Relaxed crystal structures

Cu2MgHfO4 (P2/m), relaxed in r2SCAN+U:
{"group": "P2/m", "cell": {"a": 5.436, "b": 3.206, "c": 6.02, "beta": 107.41}, "sites": [["Mg", "1a", 0, 0, 0], ["Hf", "1e", 0.5, 0.5, 0], ["Cu", "1g", 0.5, 0, 0.5], ["Cu", "1f", 0, 0.5, 0.5], ["O", "2m", 0.3978, 0, 0.1796], ["O", "2n", 0.8878, 0.5, 0.1782]]}
